Relaxed structures from a DFT study of an O vacancy holding one H in amorphous In-Ga-Sn-Zn oxide (In:Ga:Sn:Zn = 2:1:1:2)

They can include metastable forms and reference structures, such as a clean host or a free molecule. Learned potentials proposed many of the starting structures, and made any amorphous part.

A periodic cell (Ga10HIn20O84Sn10Zn20, charge +1), relaxed in r2SCAN:
145
Lattice="12.1761 0 0 0 12.1761 0 0 0 12.1761" pbc="T T T"
O 8.981 0.08 0.125
Zn 3.164 5.332 0.249
O 0.296 0.408 0.29
In 9.904 2.254 0.366
Ga 6.572 3.769 0.398
O 4.741 3.831 0.459
O 3.067 11.724 0.671
O 7.562 2.284 0.907
Zn 9.755 10.598 0.909
In 7.006 0.203 1.05
O 2.249 2.367 0.995
O 1.55 8.053 1.084
Zn 0.676 3.522 1.339
O 1.477 5.232 1.278
Ga 6.043 6.713 1.263
O 7.149 5.238 1.472
In 9.408 5.913 1.451
O 4.235 6.479 1.536
Zn 3.526 8.294 1.495
O 11.102 7.178 1.571
Zn 12.119 9.194 1.611
Ga 3.838 2.905 1.748
O 6.673 8.392 1.711
O 9.709 3.896 1.932
O 5.587 11.002 1.911
O 10.341 1.295 2.154
O 4.678 1.397 2.388
Sn 0.673 6.648 2.406
In 0.13 0.543 2.481
O 8.485 10.675 2.515
O 11.469 10.784 2.489
Sn 3.787 11.649 2.576
Zn 8.117 2.708 2.766
Zn 8.35 8.65 2.811
O 3.229 9.668 2.834
O 0.372 2.686 3.132
O 7.171 0.705 3.217
O 8.623 6.723 3.227
O 3.421 3.829 3.267
Zn 3.964 5.663 3.443
O 2.17 0.465 3.457
O 6.48 3.405 3.583
O 0.499 8.455 3.571
In 9.33 0.198 3.677
In 6.611 10.794 3.731
In 10.739 3.558 3.814
O 2.319 6.676 3.771
O 11.786 5.603 3.886
In 7.23 5.32 4.041
O 5.594 6.583 3.983
Sn 5.611 1.688 4.239
O 9.922 8.813 4.237
O 9.162 2.207 4.43
In 2.118 2.619 4.416
Sn 2.362 8.717 4.46
In 11.718 10.171 4.508
O 4.771 11.755 4.456
O 11.293 0.156 4.593
O 7.086 9.018 4.704
O 9.309 4.737 4.908
In 10.07 6.713 4.885
O 1.567 10.411 5.203
Ga 5.719 7.888 5.288
O 8.303 11.373 5.297
O 3.939 1.914 5.424
In 1.027 5.92 5.494
O 4.078 8.646 5.481
In 2.848 12.023 5.612
H 11.28 2.876 5.76
O 1.54 4.015 5.825
Sn 8.882 9.459 5.852
Ga 11.556 1.31 6.022
O 6.711 1.67 5.974
In 8.212 3.221 6.074
O 6.939 4.866 6.072
O 1.64 7.759 6.187
O 1.233 1.282 6.275
O 10.822 9.889 6.448
O 4.13 5.605 6.608
O 11.381 6.488 6.624
O 8.803 7.544 6.561
Zn 2.984 4.146 7.111
Zn 3.465 7.45 7.066
O 6.019 7.537 7.108
In 7.408 12.088 7.096
Zn 12.152 8.171 7.232
Zn 4.965 1.91 7.287
O 10.631 0.76 7.504
O 7.92 10.025 7.539
O 2.776 11.815 7.644
O 5.477 0.071 7.748
Sn 5.875 5.435 7.659
O 8.694 2.889 8.039
Zn 9.866 6.359 8.114
O 3.274 2.568 8.198
O 1.787 5.505 8.16
In 11.231 11.018 8.197
O 5.919 3.447 8.262
Zn 0.147 4.643 8.26
Sn 7.592 8.177 8.331
Sn 1.727 1.217 8.404
O 0.318 9.362 8.577
O 3.372 8.437 8.682
Zn 10.46 2.442 8.778
O 0.297 2.702 8.837
O 7.515 6.142 8.755
In 2.233 10.176 8.856
O 10.636 4.828 9.034
O 9.452 7.996 9.149
O 7.706 0.473 9.202
O 4.682 5.866 9.313
O 0.685 11.899 9.324
Sn 7.324 2.625 9.515
Ga 2.857 5.637 9.604
O 6.439 8.997 9.816
In 5.636 11.912 9.784
O 10.27 11.079 10.011
O 3.787 11.116 10.074
Zn 3.997 2.762 10.19
In 4.682 7.809 10.164
Ga 9.05 0.131 10.455
O 2.331 1.567 10.452
O 5.656 1.786 10.455
O 9.422 2.024 10.481
Zn 1.002 3.138 10.673
O 2.683 4.19 10.739
Zn 7.696 5.947 10.674
O 12.007 7.024 10.776
O 7.315 4.062 10.915
Zn 11.076 5.252 10.925
O 2.82 6.866 11.019
O 1.732 9.679 11.031
In 10.24 8.22 11.056
Zn 12.083 11.168 11.088
Ga 1.292 7.896 11.391
O 9.423 6.179 11.571
O 6.306 7.066 11.588
Ga 3.35 10.373 11.638
O 6.53 11.166 11.55
O 11.674 3.539 11.879
O 4.517 9.018 12.05
Sn 6.721 9.18 11.954
Ga 2.012 0.893 12.112
O 11.294 9.709 12.118
O 8.687 9.108 12.169

A periodic cell (Ga10HIn20O84Sn10Zn20, charge +1), relaxed in HSE06:
145
Lattice="12.1761 0 0 0 12.1761 0 0 0 12.1761" pbc="T T T"
O 8.958 0.07 0.111
O 0.329 0.386 0.31
Zn 3.15 5.337 0.254
In 9.896 2.255 0.372
Ga 6.574 3.751 0.39
O 4.748 3.818 0.475
O 3.097 11.727 0.674
O 7.555 2.266 0.913
Zn 9.725 10.59 0.895
O 2.257 2.371 0.996
In 7.02 0.179 1.062
O 1.539 8.052 1.083
Ga 6.048 6.702 1.242
Zn 0.681 3.522 1.347
O 1.469 5.239 1.297
O 7.149 5.229 1.449
In 9.403 5.899 1.465
O 4.244 6.481 1.531
Zn 3.522 8.295 1.487
O 11.091 7.161 1.585
Zn 12.111 9.197 1.607
O 6.68 8.38 1.681
Ga 3.841 2.9 1.76
O 9.71 3.888 1.941
O 5.595 11.015 1.942
O 10.332 1.273 2.14
O 4.67 1.398 2.417
Sn 0.664 6.657 2.405
In 0.121 0.538 2.484
O 8.484 10.684 2.528
O 11.491 10.78 2.506
Sn 3.792 11.649 2.587
Zn 8.112 2.703 2.77
Zn 8.31 8.643 2.843
O 3.227 9.672 2.833
O 0.361 2.676 3.143
O 7.168 0.71 3.229
O 8.611 6.703 3.234
O 3.413 3.83 3.269
Zn 3.958 5.672 3.432
O 2.171 0.461 3.454
O 6.493 3.402 3.616
O 0.498 8.451 3.577
In 9.326 0.203 3.687
In 10.734 3.562 3.821
O 2.311 6.687 3.756
In 6.613 10.817 3.753
O 11.78 5.609 3.881
O 5.601 6.572 3.998
In 7.225 5.314 4.069
Sn 5.61 1.688 4.249
O 9.911 8.803 4.253
O 9.17 2.207 4.436
In 2.117 2.628 4.417
Sn 2.361 8.719 4.449
In 11.717 10.167 4.506
O 4.763 11.756 4.464
O 11.284 0.155 4.59
O 7.082 9.031 4.696
O 9.313 4.732 4.916
In 10.058 6.71 4.885
O 1.566 10.405 5.189
Ga 5.72 7.892 5.283
O 8.296 11.372 5.31
O 3.941 1.919 5.415
In 1.015 5.931 5.468
O 4.075 8.635 5.46
In 2.827 12.028 5.598
H 11.286 2.883 5.763
O 1.542 4.038 5.81
Sn 8.886 9.464 5.858
Ga 11.566 1.308 6.009
O 6.712 1.654 5.976
In 8.208 3.208 6.076
O 6.958 4.861 6.091
O 1.653 7.748 6.165
O 1.24 1.293 6.266
O 10.815 9.917 6.44
O 4.145 5.605 6.619
O 11.386 6.518 6.598
O 8.809 7.559 6.568
Zn 2.977 4.16 7.108
Zn 3.473 7.457 7.061
O 6.032 7.535 7.094
In 7.387 12.068 7.106
Zn 0.009 8.194 7.201
Zn 4.959 1.904 7.287
O 10.665 0.764 7.5
O 7.911 10.013 7.533
O 2.768 11.822 7.625
Sn 5.877 5.438 7.66
O 5.483 0.075 7.777
O 8.688 2.879 8.039
Zn 9.906 6.385 8.108
O 3.265 2.567 8.195
Zn 0.163 4.606 8.236
O 1.791 5.501 8.172
In 11.254 11.032 8.193
O 5.92 3.454 8.257
Sn 7.592 8.168 8.326
Sn 1.733 1.218 8.401
O 0.347 9.392 8.54
O 3.38 8.455 8.677
Zn 10.46 2.421 8.778
O 0.308 2.69 8.838
O 7.486 6.151 8.761
In 2.251 10.193 8.853
O 10.663 4.847 9.023
O 7.711 0.482 9.205
O 9.435 7.985 9.165
O 4.672 5.877 9.304
O 0.706 11.906 9.315
Sn 7.314 2.624 9.498
Ga 2.856 5.637 9.612
O 6.439 8.976 9.81
In 5.637 11.927 9.805
O 10.295 11.115 9.997
O 3.794 11.122 10.073
Zn 3.985 2.76 10.182
In 4.678 7.81 10.151
Ga 9.06 0.143 10.448
O 5.658 1.794 10.437
O 2.33 1.561 10.46
O 9.438 2.022 10.494
Zn 1.003 3.121 10.68
O 2.681 4.195 10.744
Zn 7.692 5.933 10.675
O 11.996 7.043 10.792
O 7.319 4.039 10.908
Zn 11.068 5.256 10.92
O 2.809 6.873 11.012
O 1.736 9.687 11.034
In 10.225 8.207 11.068
Zn 12.088 11.164 11.092
Ga 1.289 7.907 11.39
O 9.416 6.172 11.592
O 6.297 7.065 11.576
Ga 3.357 10.379 11.633
O 6.498 11.152 11.567
O 11.673 3.533 11.886
Sn 6.712 9.166 11.932
O 4.513 9.015 12.035
Ga 2.032 0.891 12.126
O 8.668 9.118 12.131
O 11.271 9.704 12.119

A periodic cell (Ga10In20O85Sn10Zn20), relaxed in r2SCAN:
145
Lattice="12.1761 0 0 0 12.1761 0 0 0 12.1761" pbc="T T T"
O 8.942 0.056 0.12
Zn 3.159 5.335 0.196
O 0.332 0.4 0.292
In 9.938 2.292 0.372
O 4.749 3.839 0.438
Ga 6.582 3.772 0.407
O 3.104 11.749 0.661
O 7.586 2.297 0.912
Zn 9.723 10.594 0.889
In 7 0.219 1.04
O 2.257 2.375 1.011
O 1.561 8.063 1.093
Ga 6.052 6.707 1.247
Zn 0.667 3.537 1.321
O 1.504 5.235 1.286
O 7.178 5.248 1.444
In 9.447 5.895 1.437
O 4.239 6.476 1.51
Zn 3.542 8.301 1.49
O 11.123 7.184 1.598
Ga 3.857 2.917 1.736
O 6.635 8.405 1.677
Zn 12.097 9.187 1.654
O 5.607 11.015 1.92
O 9.788 3.899 1.964
O 10.352 1.239 2.099
O 4.707 1.417 2.388
Sn 0.705 6.652 2.413
In 0.147 0.576 2.484
O 8.5 10.68 2.509
O 11.532 10.81 2.529
Sn 3.813 11.675 2.575
Zn 8.186 2.785 2.753
Zn 8.331 8.679 2.771
O 3.236 9.691 2.816
O 0.379 2.702 3.133
O 7.195 0.716 3.218
O 8.621 6.779 3.164
O 3.448 3.842 3.255
Zn 3.983 5.672 3.426
O 2.195 0.489 3.464
O 6.49 3.441 3.513
O 0.509 8.464 3.593
In 9.352 0.233 3.67
In 6.631 10.834 3.745
O 2.353 6.702 3.77
O 11.834 5.63 3.904
In 10.821 3.62 3.983
O 5.619 6.592 3.963
In 7.25 5.332 4.068
Sn 5.672 1.736 4.241
O 9.938 8.867 4.228
O 9.191 2.249 4.388
In 2.146 2.62 4.384
Sn 2.381 8.747 4.448
In 11.741 10.225 4.532
O 4.785 11.771 4.457
O 11.294 0.228 4.631
O 7.106 9.042 4.684
O 9.248 4.839 4.826
In 10.091 6.78 4.811
O 1.591 10.436 5.204
Ga 5.744 7.909 5.253
O 8.332 11.395 5.295
O 3.978 1.935 5.413
O 4.111 8.682 5.445
In 1.083 5.958 5.521
In 2.872 12.051 5.612
O 1.586 4.029 5.775
Sn 8.896 9.481 5.851
O 6.789 1.729 5.97
Ga 11.524 1.339 6.12
O 11.102 3.153 6.142
In 8.402 3.27 6.105
O 6.947 4.804 6.095
O 1.696 7.799 6.195
O 1.221 1.272 6.307
O 11.392 6.576 6.527
O 8.799 7.565 6.545
O 10.85 9.888 6.457
O 4.111 5.604 6.56
Zn 3.54 7.482 7.039
Zn 2.978 4.145 7.128
O 6.008 7.531 7.067
In 7.5 12.151 7.109
Zn 0.007 8.219 7.183
Zn 5.003 1.926 7.261
O 10.529 0.68 7.532
O 7.94 10.034 7.545
Zn 12.165 4.193 7.629
Sn 5.845 5.416 7.642
O 2.814 11.791 7.636
O 5.54 0.095 7.725
O 8.65 2.868 8.094
O 1.611 5.343 8.108
Zn 10.056 6.398 8.093
O 3.283 2.542 8.174
In 11.229 10.994 8.233
O 5.857 3.452 8.317
Sn 7.603 8.15 8.297
Sn 1.757 1.176 8.416
O 0.317 9.331 8.6
O 3.378 8.44 8.667
Zn 10.434 2.431 8.786
O 0.285 2.577 8.837
O 7.414 6.155 8.78
O 10.754 4.801 8.904
In 2.232 10.163 8.856
O 9.46 7.952 9.141
O 7.716 0.465 9.237
O 4.555 5.848 9.238
O 0.715 11.852 9.328
Sn 7.281 2.614 9.535
Ga 2.698 5.638 9.52
O 6.427 8.97 9.787
In 5.64 11.894 9.756
Zn 4.002 2.795 10.142
In 4.67 7.749 10.145
O 3.786 11.113 10.059
O 10.288 11.057 10.056
O 2.357 1.569 10.443
Ga 9.079 0.137 10.467
O 5.637 1.765 10.469
O 9.458 2.014 10.511
Zn 0.985 3.166 10.589
O 2.663 4.203 10.706
Zn 7.722 5.938 10.668
Zn 11.116 5.245 10.772
O 12 7.05 10.783
O 7.316 4.056 10.919
O 2.766 6.857 10.965
In 10.235 8.211 11.06
O 1.723 9.7 11.051
Zn 12.116 11.143 11.122
Ga 1.284 7.914 11.405
O 9.459 6.146 11.545
O 6.291 7.042 11.565
Ga 3.36 10.387 11.633
O 6.481 11.154 11.55
O 11.694 3.557 11.85
Sn 6.696 9.169 11.915
O 4.496 8.999 12.019
Ga 2.034 0.918 12.104
O 8.664 9.085 12.149
O 11.275 9.701 12.16

A periodic cell (Ga10HIn20O84Sn10Zn20, charge -1), relaxed in r2SCAN:
145
Lattice="12.1761 0 0 0 12.1761 0 0 0 12.1761" pbc="T T T"
O 9.048 0.089 0.064
Zn 3.203 5.332 0.242
O 0.29 0.43 0.268
In 9.987 2.287 0.404
Ga 6.516 3.747 0.435
O 4.696 3.877 0.574
O 3.088 11.767 0.621
O 7.541 2.259 0.873
Zn 9.796 10.623 0.889
O 2.226 2.386 0.973
In 7.106 0.125 1.069
O 1.567 8.074 1.064
O 1.501 5.262 1.242
Zn 0.687 3.554 1.347
Ga 6.069 6.695 1.257
O 7.191 5.238 1.403
In 9.415 5.907 1.409
O 4.26 6.504 1.548
O 11.111 7.192 1.514
Zn 3.558 8.316 1.468
Zn 12.133 9.194 1.517
O 6.697 8.38 1.69
Ga 3.752 2.932 1.827
O 9.763 3.911 1.912
O 5.567 11.006 1.919
O 10.369 1.271 2.143
O 4.611 1.43 2.417
Sn 0.679 6.663 2.368
O 11.477 10.749 2.407
O 8.419 10.767 2.4
In 0.131 0.528 2.472
Sn 3.772 11.677 2.549
Zn 8.028 2.782 2.689
Zn 8.309 8.648 2.798
O 3.21 9.681 2.795
O 0.37 2.707 3.122
O 7.096 0.731 3.22
O 8.618 6.647 3.219
O 3.265 3.857 3.337
O 2.123 0.433 3.405
O 6.345 3.486 3.452
Zn 3.99 5.642 3.453
O 0.489 8.427 3.561
In 9.26 0.261 3.667
O 2.34 6.687 3.744
O 11.804 5.608 3.835
In 6.559 10.828 3.769
In 10.735 3.512 3.863
O 5.64 6.519 3.986
In 7.281 5.247 4.149
O 9.848 8.813 4.121
Sn 5.579 1.757 4.234
O 9.038 2.296 4.259
Sn 2.365 8.74 4.426
In 11.67 10.151 4.437
O 4.701 11.761 4.447
O 11.204 0.097 4.553
In 1.979 2.638 4.552
O 7.068 8.988 4.632
In 10.08 6.716 4.829
O 9.378 4.724 5.015
Ga 5.722 7.864 5.245
O 1.524 10.408 5.156
O 8.239 11.311 5.185
O 3.891 1.95 5.407
In 1.032 5.992 5.425
O 4.091 8.639 5.428
In 2.777 12.041 5.549
H 11.261 2.662 5.678
Sn 8.859 9.442 5.798
O 6.659 1.76 5.943
O 1.371 4.083 5.997
O 6.988 4.723 6.127
Ga 11.285 1.026 6.213
O 1.183 1.311 6.186
In 8.389 3.083 6.205
O 1.674 7.794 6.165
O 10.82 9.745 6.359
O 4.165 5.612 6.537
O 11.403 6.558 6.542
O 8.788 7.522 6.511
O 9.432 1.25 6.84
Zn 3.478 7.449 7.045
In 7.662 0.065 7.079
Zn 3.029 4.197 7.11
O 6.036 7.526 7.059
Zn 12.153 8.268 7.149
Zn 4.955 1.846 7.237
O 7.94 10.037 7.495
Sn 5.902 5.427 7.636
O 2.815 11.853 7.587
O 5.678 0.087 7.731
Zn 0.294 4.467 7.907
Zn 9.992 6.42 8.041
In 11.386 11.189 8.003
O 3.223 2.565 8.127
O 1.834 5.564 8.158
Sn 1.684 1.223 8.322
O 8.563 3.383 8.305
O 5.734 3.462 8.306
Sn 7.616 8.188 8.287
O 0.354 9.453 8.499
O 3.408 8.465 8.648
O 0.233 2.676 8.786
O 7.474 6.19 8.771
In 2.279 10.214 8.832
Zn 10.34 3.018 9.006
O 10.89 4.947 8.956
O 9.48 7.986 9.105
O 7.746 0.636 9.309
O 4.688 5.915 9.262
O 0.823 11.895 9.378
Sn 7.16 2.682 9.534
Ga 2.874 5.67 9.602
O 6.481 9.014 9.792
O 10.348 11.207 9.829
In 5.74 11.896 9.754
O 3.878 11.113 10.021
Zn 3.956 2.759 10.086
In 4.718 7.837 10.13
Ga 9.194 0.267 10.41
O 2.308 1.614 10.414
O 5.568 1.771 10.47
O 9.62 2.106 10.556
Zn 1.011 3.168 10.608
O 2.711 4.213 10.713
Zn 7.719 5.933 10.665
O 12.063 7.097 10.75
O 7.202 4.087 10.944
Zn 11.219 5.331 10.906
O 2.873 6.887 11.025
In 10.262 8.234 11.005
O 1.813 9.695 11.008
Zn 12.072 11.217 11.008
Ga 1.359 7.939 11.364
O 9.476 6.162 11.512
O 6.324 7.077 11.575
Ga 3.422 10.42 11.602
O 6.541 11.144 11.564
O 11.745 3.625 11.851
Sn 6.756 9.167 11.932
O 4.551 9.033 12.03
O 11.311 9.745 12.023
Ga 2 0.923 12.069
O 8.723 9.091 12.153

A periodic cell (Ga10HIn20O84Sn10Zn20, charge -1), relaxed in HSE06:
145
Lattice="12.1761 0 0 0 12.1761 0 0 0 12.1761" pbc="T T T"
O 9.033 0.085 0.061
Zn 3.194 5.335 0.248
O 0.32 0.411 0.291
In 10.006 2.287 0.42
Ga 6.518 3.728 0.42
O 4.704 3.871 0.59
O 3.115 11.766 0.62
O 7.525 2.24 0.879
Zn 9.779 10.621 0.879
O 2.236 2.388 0.982
In 7.119 0.102 1.081
O 1.556 8.072 1.061
Ga 6.074 6.684 1.227
O 1.505 5.273 1.273
Zn 0.704 3.558 1.365
O 7.193 5.23 1.365
In 9.41 5.89 1.421
O 4.272 6.506 1.544
O 11.101 7.169 1.523
Zn 3.555 8.314 1.456
Zn 12.129 9.199 1.508
O 6.711 8.364 1.658
Ga 3.759 2.928 1.839
O 9.767 3.901 1.914
O 5.572 11.014 1.942
O 10.374 1.252 2.137
O 4.604 1.427 2.439
Sn 0.668 6.673 2.371
O 11.482 10.744 2.416
O 8.415 10.78 2.407
In 0.127 0.516 2.482
Sn 3.775 11.67 2.554
Zn 8.022 2.772 2.687
Zn 8.273 8.63 2.826
O 3.212 9.676 2.793
O 0.362 2.704 3.144
O 7.089 0.733 3.231
O 8.604 6.613 3.228
O 3.265 3.854 3.343
O 2.119 0.413 3.387
Zn 3.979 5.654 3.442
O 6.358 3.484 3.473
O 0.488 8.428 3.556
In 9.255 0.261 3.673
O 2.327 6.699 3.738
O 11.795 5.621 3.836
In 6.554 10.846 3.784
In 10.729 3.505 3.87
O 5.639 6.508 4.009
O 9.829 8.79 4.128
Sn 5.577 1.76 4.232
In 7.268 5.241 4.176
O 9.045 2.292 4.251
Sn 2.361 8.74 4.415
In 11.664 10.146 4.43
O 4.684 11.753 4.449
O 11.188 0.086 4.551
In 1.979 2.651 4.562
O 7.053 8.998 4.625
In 10.062 6.703 4.836
O 9.387 4.708 5.023
O 1.521 10.401 5.136
Ga 5.716 7.868 5.246
O 8.229 11.299 5.183
O 3.897 1.952 5.39
In 1.012 6.005 5.41
O 4.08 8.627 5.416
In 2.754 12.043 5.532
H 11.254 2.65 5.714
Sn 8.859 9.443 5.795
O 6.645 1.755 5.935
O 1.378 4.111 5.985
O 7.009 4.727 6.147
O 1.672 7.789 6.145
Ga 11.259 1 6.222
O 1.212 1.325 6.166
In 8.38 3.065 6.202
O 10.812 9.756 6.339
O 11.398 6.579 6.531
O 8.788 7.535 6.512
O 4.177 5.619 6.554
O 9.384 1.232 6.809
Zn 3.471 7.459 7.043
In 7.657 0.056 7.079
Zn 3.026 4.209 7.115
O 6.05 7.53 7.052
Zn 12.163 8.306 7.111
Zn 4.945 1.838 7.222
O 7.943 10.026 7.487
Sn 5.904 5.44 7.634
O 2.81 11.858 7.566
O 5.705 0.102 7.761
Zn 0.307 4.461 7.911
Zn 10.021 6.433 8.046
In 11.411 11.212 8.004
O 3.216 2.558 8.123
O 1.843 5.557 8.173
Sn 1.682 1.224 8.3
O 8.559 3.352 8.307
O 5.727 3.478 8.284
Sn 7.622 8.183 8.281
O 0.378 9.486 8.464
O 3.411 8.482 8.646
O 0.253 2.674 8.777
O 7.459 6.196 8.771
In 2.292 10.232 8.829
Zn 10.335 3.038 9.034
O 10.903 4.949 8.964
O 9.469 7.974 9.118
O 7.75 0.668 9.343
O 4.687 5.931 9.257
O 0.85 11.906 9.374
Sn 7.125 2.687 9.504
Ga 2.883 5.671 9.611
O 6.488 8.995 9.784
O 10.367 11.24 9.819
In 5.747 11.918 9.777
O 3.898 11.111 10.014
Zn 3.926 2.75 10.083
In 4.716 7.847 10.115
Ga 9.211 0.287 10.416
O 2.3 1.61 10.428
O 5.553 1.786 10.45
O 9.712 2.089 10.587
Zn 1.008 3.151 10.61
O 2.709 4.22 10.718
Zn 7.715 5.918 10.665
O 12.055 7.117 10.762
O 7.214 4.057 10.932
Zn 11.221 5.345 10.922
O 2.868 6.895 11.02
In 10.252 8.229 11.013
O 1.826 9.7 11.006
Zn 12.073 11.227 11.007
Ga 1.36 7.95 11.361
O 9.471 6.162 11.531
O 6.319 7.079 11.557
Ga 3.435 10.425 11.592
O 6.523 11.132 11.577
O 11.763 3.639 11.866
Sn 6.755 9.156 11.91
O 4.554 9.032 12.016
O 11.299 9.743 12.018
Ga 2.017 0.923 12.088
O 8.712 9.105 12.118

A periodic cell (Ga10HIn20O84Sn10Zn20, charge +1), relaxed in r2SCAN:
145
Lattice="12.1761 0 0 0 12.1761 0 0 0 12.1761" pbc="T T T"
Ga 1.921 0.935 0.004
Zn 3.173 5.363 0.193
O 9.072 0.09 0.294
Ga 6.54 3.769 0.277
O 0.169 0.529 0.432
O 4.716 3.877 0.392
In 10.29 2.126 0.469
O 7.399 2.229 0.74
O 3.014 11.757 0.703
Zn 9.704 10.48 0.848
In 7.005 0.193 1.032
O 2.367 2.35 1.048
O 1.553 8.101 1.063
Ga 6.025 6.701 1.166
O 1.546 5.289 1.286
Zn 0.863 3.552 1.367
O 7.13 5.226 1.357
In 9.363 5.884 1.458
O 4.225 6.522 1.477
O 11.086 7.106 1.508
Zn 3.527 8.349 1.46
O 6.636 8.37 1.637
Zn 12.15 9.265 1.631
Ga 3.982 2.904 1.742
O 9.685 3.828 1.825
O 5.624 11.027 1.967
Sn 0.644 6.671 2.366
O 8.418 10.534 2.449
O 4.759 1.404 2.463
O 10.292 1.489 2.514
Zn 8.103 2.723 2.496
O 11.368 10.834 2.514
Sn 3.838 11.694 2.603
In 0.151 0.539 2.675
Zn 8.26 8.586 2.833
O 3.236 9.718 2.826
O 0.472 2.672 3.116
O 7.396 0.78 3.173
O 3.504 3.878 3.214
O 8.56 6.716 3.203
O 6.521 3.367 3.431
Zn 3.938 5.731 3.364
O 2.219 0.503 3.549
O 0.511 8.5 3.487
In 9.404 12.074 3.526
In 10.794 3.515 3.729
O 2.292 6.701 3.732
In 6.626 10.822 3.804
O 11.761 5.58 3.851
In 7.14 5.273 3.992
O 5.56 6.597 3.959
O 9.93 8.742 4.235
Sn 5.797 1.7 4.32
In 2.253 2.672 4.348
Sn 2.368 8.732 4.43
O 9.139 4.601 4.515
O 4.837 11.809 4.496
O 11.251 0.006 4.632
In 11.695 10.06 4.556
O 7.068 8.996 4.676
In 9.981 6.584 4.931
O 1.556 10.412 5.185
O 8.337 11.323 5.216
Ga 5.701 7.888 5.271
In 1.049 5.894 5.432
O 4.041 1.952 5.452
O 4.068 8.667 5.458
O 10.406 2.591 5.58
In 2.773 12.046 5.63
O 7.195 1.787 5.807
O 1.538 3.962 5.762
Sn 8.872 9.423 5.833
O 6.912 4.889 6.043
Ga 11.263 1.097 6.138
O 1.603 7.767 6.127
In 8.489 3.482 6.277
O 0.934 1.155 6.402
O 8.722 7.514 6.486
O 10.845 9.691 6.48
O 4.045 5.627 6.561
O 11.452 6.344 6.607
Zn 3.406 7.476 7.037
Zn 2.91 4.163 7.132
H 9.485 4.898 7.062
O 5.976 7.568 7.098
In 7.928 0.2 7.169
Zn 4.818 1.849 7.339
Zn 12.118 8.058 7.262
O 10.129 0.315 7.392
Sn 5.8 5.461 7.594
O 8.02 10.067 7.553
O 5.87 0.275 7.702
O 2.831 11.922 7.663
O 5.779 3.46 8.149
Zn 12.142 4.826 8.121
O 1.714 5.524 8.13
O 3.136 2.555 8.193
O 8.595 2.671 8.22
Zn 9.53 6.091 8.188
Sn 7.572 8.22 8.296
In 11.087 10.805 8.264
Sn 1.555 1.242 8.386
O 3.345 8.506 8.628
O 0.323 9.264 8.615
O 7.424 6.163 8.747
O 0.19 2.786 8.76
In 2.194 10.229 8.826
Zn 10.34 2.872 9.095
O 9.426 7.885 9.093
O 0.56 11.86 9.246
O 10.654 4.834 9.302
O 4.608 5.899 9.25
O 7.738 0.517 9.509
Sn 7.022 2.555 9.455
Ga 2.785 5.667 9.571
In 5.727 11.787 9.678
O 6.392 9.076 9.758
O 3.818 11.14 10.014
In 4.645 7.842 10.101
O 10.225 10.939 10.123
Zn 3.8 2.709 10.191
O 5.421 1.713 10.361
O 2.12 1.554 10.477
Ga 9.178 0.162 10.593
Zn 0.896 3.208 10.573
O 9.977 1.831 10.655
O 2.61 4.218 10.708
Zn 7.699 5.929 10.656
O 7.268 4.022 10.787
O 12.021 7.085 10.782
O 2.788 6.918 10.969
In 10.23 8.222 10.988
O 1.718 9.794 11.03
Zn 11.164 5.342 11.13
Zn 12.069 11.162 11.101
Ga 1.292 7.991 11.374
O 6.268 7.079 11.494
O 9.392 6.198 11.582
Ga 3.373 10.466 11.609
O 6.488 11.155 11.574
Sn 6.692 9.178 11.911
O 11.803 3.619 11.991
O 4.484 9.059 12.006
O 8.658 9.094 12.05
O 11.314 9.678 12.146
